Relaxed crystal structures

MgZnS2 (R3m), relaxed in r2SCAN:
{"group": "R3m", "cell": {"a": 3.904, "c": 19.184}, "sites": [["Zn", "3a", 0, 0, 0], ["Mg", "3a", 0, 0, 0.4997], ["S", "3a", 0, 0, 0.1216], ["S", "3a", 0, 0, 0.6276]]}
